Relaxed structures from a DFT study of SiH(CH3)3 adsorbed on Ru(0001)

They can include metastable forms and reference structures, such as a clean host or a free molecule. Learned potentials proposed many of the starting structures, and made any amorphous part.

A slab (C3H10Ru64Si), relaxed in rev-vdW-DF2 with the first 32 atoms held:
78
Lattice="10.8425 0 0 -5.4212 9.3898 0 0 0 25" pbc="T T F"
Ru 0 1.565 6
Ru 2.711 1.565 6
Ru 5.421 1.565 6
Ru 8.132 1.565 6
Ru -1.355 3.912 6
Ru 1.355 3.912 6
Ru 4.066 3.912 6
Ru 6.777 3.912 6
Ru -2.711 6.26 6
Ru 0 6.26 6
Ru 2.711 6.26 6
Ru 5.421 6.26 6
Ru -4.066 8.607 6
Ru -1.355 8.607 6
Ru 1.355 8.607 6
Ru 4.066 8.607 6
Ru 1.355 0.783 8.138
Ru 4.066 0.783 8.138
Ru 6.777 0.783 8.138
Ru 9.487 0.783 8.138
Ru 0 3.13 8.138
Ru 2.711 3.13 8.138
Ru 5.421 3.13 8.138
Ru 8.132 3.13 8.138
Ru -1.355 5.477 8.138
Ru 1.355 5.477 8.138
Ru 4.066 5.477 8.138
Ru 6.777 5.477 8.138
Ru -2.711 7.825 8.138
Ru 0 7.825 8.138
Ru 2.711 7.825 8.138
Ru 5.421 7.825 8.138
Ru 0.007 1.561 10.268
Ru 2.717 1.562 10.268
Ru 5.428 1.562 10.27
Ru 8.138 1.563 10.269
Ru -1.35 3.909 10.267
Ru 1.363 3.908 10.268
Ru 4.073 3.909 10.268
Ru 6.783 3.907 10.272
Ru -2.703 6.256 10.271
Ru 0.005 6.255 10.271
Ru 2.718 6.256 10.27
Ru 5.427 6.256 10.273
Ru -4.06 8.602 10.267
Ru -1.349 8.603 10.271
Ru 1.363 8.603 10.268
Ru 4.074 8.602 10.269
Ru 1.358 0.779 12.333
Ru 4.066 0.78 12.332
Ru 6.781 0.782 12.332
Ru 9.49 0.781 12.333
Ru 0.001 3.13 12.333
Ru 2.711 3.127 12.332
Ru 5.419 3.117 12.334
Ru 8.141 3.118 12.329
Ru -1.342 5.475 12.33
Ru 1.354 5.473 12.331
Ru 4.058 5.476 12.335
Ru 6.782 5.477 12.35
Ru -2.704 7.832 12.331
Ru 0.002 7.822 12.333
Ru 2.713 7.826 12.331
Ru 5.421 7.834 12.33
H 6.655 5.257 14.542
H 3.654 5.553 14.985
H 4.994 2.767 15.084
C 6.873 5.406 15.63
H 7.809 4.868 15.841
H 7.034 6.482 15.788
C 3.851 5.686 16.067
C 5.175 2.903 16.168
H 3.962 6.766 16.248
H 6.07 2.319 16.428
Si 5.385 4.725 16.568
H 2.953 5.338 16.601
H 4.314 2.466 16.696
H 5.628 4.897 18.038

A slab (C3H10Ru64Si), relaxed in rev-vdW-DF2 with the first 32 atoms held:
78
Lattice="10.8425 0 0 -5.4212 9.3898 0 0 0 25" pbc="T T F"
Ru 0 1.565 6
Ru 2.711 1.565 6
Ru 5.421 1.565 6
Ru 8.132 1.565 6
Ru -1.355 3.912 6
Ru 1.355 3.912 6
Ru 4.066 3.912 6
Ru 6.777 3.912 6
Ru -2.711 6.26 6
Ru 0 6.26 6
Ru 2.711 6.26 6
Ru 5.421 6.26 6
Ru -4.066 8.607 6
Ru -1.355 8.607 6
Ru 1.355 8.607 6
Ru 4.066 8.607 6
Ru 1.355 0.783 8.138
Ru 4.066 0.783 8.138
Ru 6.777 0.783 8.138
Ru 9.487 0.783 8.138
Ru 0 3.13 8.138
Ru 2.711 3.13 8.138
Ru 5.421 3.13 8.138
Ru 8.132 3.13 8.138
Ru -1.355 5.477 8.138
Ru 1.355 5.477 8.138
Ru 4.066 5.477 8.138
Ru 6.777 5.477 8.138
Ru -2.711 7.825 8.138
Ru 0 7.825 8.138
Ru 2.711 7.825 8.138
Ru 5.421 7.825 8.138
Ru 0.006 1.564 10.27
Ru 2.719 1.562 10.268
Ru 5.427 1.562 10.268
Ru 8.139 1.563 10.271
Ru -1.349 3.907 10.273
Ru 1.361 3.909 10.266
Ru 4.073 3.907 10.268
Ru 6.785 3.909 10.265
Ru -2.707 6.258 10.272
Ru 0.008 6.257 10.273
Ru 2.715 6.255 10.27
Ru 5.43 6.255 10.272
Ru -4.057 8.602 10.272
Ru -1.348 8.602 10.265
Ru 1.361 8.602 10.27
Ru 4.073 8.603 10.267
Ru 1.361 0.784 12.333
Ru 4.068 0.776 12.334
Ru 6.777 0.782 12.332
Ru 9.489 0.784 12.332
Ru 0.014 3.107 12.329
Ru 2.71 3.13 12.334
Ru 5.428 3.131 12.334
Ru 8.124 3.109 12.328
Ru 1.381 5.477 12.329
Ru 4.068 5.472 12.332
Ru 6.762 5.475 12.329
Ru -2.716 7.839 12.328
Ru 0.014 7.842 12.328
Ru 2.711 7.823 12.332
Ru 5.427 7.822 12.332
Ru -1.357 5.478 12.366
H -0.864 5.127 14.301
C -1.389 5.5 15.233
H -1.486 6.593 15.206
H -2.381 5.034 15.302
H 1.879 5.512 15.306
H 0.402 2.776 15.401
C 1.467 5.76 16.3
C 0.003 3.037 16.397
H 1.366 6.855 16.353
H -0.964 2.523 16.513
Si -0.176 4.896 16.561
H 0.697 2.63 17.149
H 2.21 5.45 17.051
H -0.746 5.251 17.901

A slab (C3H10Ru64Si), relaxed in rev-vdW-DF2 with the first 32 atoms held:
78
Lattice="10.8425 0 0 -5.4212 9.3898 0 0 0 25" pbc="T T F"
Ru 0 1.565 6
Ru 2.711 1.565 6
Ru 5.421 1.565 6
Ru 8.132 1.565 6
Ru -1.355 3.912 6
Ru 1.355 3.912 6
Ru 4.066 3.912 6
Ru 6.777 3.912 6
Ru -2.711 6.26 6
Ru 0 6.26 6
Ru 2.711 6.26 6
Ru 5.421 6.26 6
Ru -4.066 8.607 6
Ru -1.355 8.607 6
Ru 1.355 8.607 6
Ru 4.066 8.607 6
Ru 1.355 0.783 8.138
Ru 4.066 0.783 8.138
Ru 6.777 0.783 8.138
Ru 9.487 0.783 8.138
Ru 0 3.13 8.138
Ru 2.711 3.13 8.138
Ru 5.421 3.13 8.138
Ru 8.132 3.13 8.138
Ru -1.355 5.477 8.138
Ru 1.355 5.477 8.138
Ru 4.066 5.477 8.138
Ru 6.777 5.477 8.138
Ru -2.711 7.825 8.138
Ru 0 7.825 8.138
Ru 2.711 7.825 8.138
Ru 5.421 7.825 8.138
Ru 0.006 1.564 10.27
Ru 2.719 1.562 10.268
Ru 5.426 1.562 10.268
Ru 8.139 1.563 10.27
Ru -1.349 3.907 10.273
Ru 1.361 3.909 10.266
Ru 4.073 3.907 10.268
Ru 6.785 3.909 10.265
Ru -2.707 6.258 10.272
Ru 0.008 6.257 10.273
Ru 2.715 6.255 10.27
Ru 5.43 6.255 10.272
Ru -4.057 8.602 10.272
Ru -1.348 8.602 10.265
Ru 1.361 8.602 10.271
Ru 4.073 8.603 10.267
Ru 1.361 0.783 12.332
Ru 4.068 0.776 12.334
Ru 6.777 0.782 12.332
Ru 9.489 0.783 12.332
Ru 0.013 3.108 12.33
Ru 2.71 3.131 12.334
Ru 5.428 3.131 12.334
Ru 8.124 3.109 12.328
Ru 1.382 5.477 12.329
Ru 4.067 5.472 12.333
Ru 6.762 5.475 12.328
Ru -2.716 7.839 12.328
Ru 0.015 7.842 12.328
Ru 2.711 7.822 12.332
Ru 5.427 7.822 12.333
Ru -1.357 5.478 12.366
H -0.776 5.316 14.303
H -2.373 4.988 15.152
C -1.406 5.504 15.226
H 0.31 2.72 15.265
H -1.563 6.586 15.334
H 1.849 5.416 15.459
H -1.124 2.422 16.274
C -0.14 2.915 16.256
C 1.396 5.593 16.451
Si -0.279 4.759 16.559
H 1.32 6.682 16.592
H 0.499 2.428 17.008
H 2.092 5.199 17.207
H -0.911 5.022 17.893

A slab (C3H10Ru64Si), relaxed in rev-vdW-DF2 with the first 32 atoms held:
78
Lattice="10.8425 0 0 -5.4212 9.3898 0 0 0 25" pbc="T T F"
Ru 0 1.565 6
Ru 2.711 1.565 6
Ru 5.421 1.565 6
Ru 8.132 1.565 6
Ru -1.355 3.912 6
Ru 1.355 3.912 6
Ru 4.066 3.912 6
Ru 6.777 3.912 6
Ru -2.711 6.26 6
Ru 0 6.26 6
Ru 2.711 6.26 6
Ru 5.421 6.26 6
Ru -4.066 8.607 6
Ru -1.355 8.607 6
Ru 1.355 8.607 6
Ru 4.066 8.607 6
Ru 1.355 0.783 8.138
Ru 4.066 0.783 8.138
Ru 6.777 0.783 8.138
Ru 9.487 0.783 8.138
Ru 0 3.13 8.138
Ru 2.711 3.13 8.138
Ru 5.421 3.13 8.138
Ru 8.132 3.13 8.138
Ru -1.355 5.477 8.138
Ru 1.355 5.477 8.138
Ru 4.066 5.477 8.138
Ru 6.777 5.477 8.138
Ru -2.711 7.825 8.138
Ru 0 7.825 8.138
Ru 2.711 7.825 8.138
Ru 5.421 7.825 8.138
Ru 0.007 1.56 10.268
Ru 2.719 1.561 10.265
Ru 5.428 1.559 10.273
Ru 8.137 1.562 10.265
Ru -1.351 3.907 10.27
Ru 1.364 3.907 10.272
Ru 4.07 3.91 10.273
Ru 6.785 3.909 10.273
Ru -2.705 6.255 10.271
Ru 0.007 6.256 10.266
Ru 2.719 6.254 10.272
Ru 5.428 6.255 10.264
Ru -4.061 8.604 10.268
Ru -1.348 8.605 10.272
Ru 1.361 8.606 10.271
Ru 4.074 8.604 10.269
Ru 1.362 0.783 12.334
Ru 4.06 0.764 12.329
Ru 6.789 0.762 12.328
Ru 9.486 0.783 12.334
Ru 0.002 3.126 12.332
Ru 2.696 3.128 12.328
Ru 8.158 3.128 12.329
Ru -1.354 5.474 12.332
Ru 1.361 5.474 12.332
Ru 4.058 5.494 12.327
Ru 6.792 5.498 12.33
Ru -2.71 7.824 12.332
Ru 0.003 7.826 12.333
Ru 2.716 7.825 12.333
Ru 5.423 7.818 12.334
Ru 5.418 3.125 12.366
H 5.936 3.439 14.298
H 5.287 2.01 15.237
C 5.384 3.104 15.229
H 8.65 3.156 15.344
H 4.391 3.573 15.262
H 7.121 5.865 15.365
C 8.23 2.92 16.338
H 8.148 1.825 16.412
C 6.713 5.616 16.361
H 5.736 6.114 16.452
Si 6.568 3.758 16.561
H 8.957 3.259 17.092
H -3.453 6.052 17.112
H 5.986 3.419 17.9

A slab (C3H10Ru64Si), relaxed in rev-vdW-DF2 with the first 32 atoms held:
78
Lattice="10.8425 0 0 -5.4212 9.3898 0 0 0 25" pbc="T T F"
Ru 0 1.565 6
Ru 2.711 1.565 6
Ru 5.421 1.565 6
Ru 8.132 1.565 6
Ru -1.355 3.912 6
Ru 1.355 3.912 6
Ru 4.066 3.912 6
Ru 6.777 3.912 6
Ru -2.711 6.26 6
Ru 0 6.26 6
Ru 2.711 6.26 6
Ru 5.421 6.26 6
Ru -4.066 8.607 6
Ru -1.355 8.607 6
Ru 1.355 8.607 6
Ru 4.066 8.607 6
Ru 1.355 0.783 8.138
Ru 4.066 0.783 8.138
Ru 6.777 0.783 8.138
Ru 9.487 0.783 8.138
Ru 0 3.13 8.138
Ru 2.711 3.13 8.138
Ru 5.421 3.13 8.138
Ru 8.132 3.13 8.138
Ru -1.355 5.477 8.138
Ru 1.355 5.477 8.138
Ru 4.066 5.477 8.138
Ru 6.777 5.477 8.138
Ru -2.711 7.825 8.138
Ru 0 7.825 8.138
Ru 2.711 7.825 8.138
Ru 5.421 7.825 8.138
Ru 0.006 1.561 10.266
Ru 2.717 1.56 10.269
Ru 5.43 1.561 10.264
Ru 8.139 1.559 10.273
Ru -1.347 3.91 10.273
Ru 1.36 3.908 10.271
Ru 4.075 3.908 10.271
Ru 6.781 3.91 10.274
Ru -2.703 6.255 10.264
Ru 0.006 6.255 10.272
Ru 2.718 6.256 10.266
Ru 5.43 6.255 10.271
Ru -4.058 8.604 10.268
Ru -1.35 8.604 10.268
Ru 1.363 8.605 10.272
Ru 4.072 8.606 10.271
Ru 1.355 0.783 12.334
Ru 4.073 0.784 12.334
Ru 6.769 0.76 12.328
Ru 9.498 0.765 12.329
Ru 0.02 3.13 12.329
Ru 2.714 3.126 12.333
Ru 5.4 3.127 12.328
Ru -1.34 5.494 12.329
Ru 1.356 5.474 12.333
Ru 4.071 5.474 12.332
Ru 6.769 5.496 12.329
Ru -2.707 7.819 12.333
Ru -0.001 7.825 12.333
Ru 2.714 7.826 12.333
Ru 5.425 7.825 12.332
Ru 8.14 3.125 12.366
H 7.549 3.283 14.304
H -1.682 3.584 15.139
C 8.177 3.102 15.23
H 6.568 5.955 15.22
H 8.3 2.019 15.365
H 4.927 3.331 15.47
C 7.016 5.762 16.212
H -2.825 6.217 16.216
C 5.376 3.151 16.462
H 5.41 2.063 16.62
Si 7.085 3.919 16.55
H 6.398 6.286 16.957
H 4.7 3.583 17.215
H 7.71 3.66 17.887
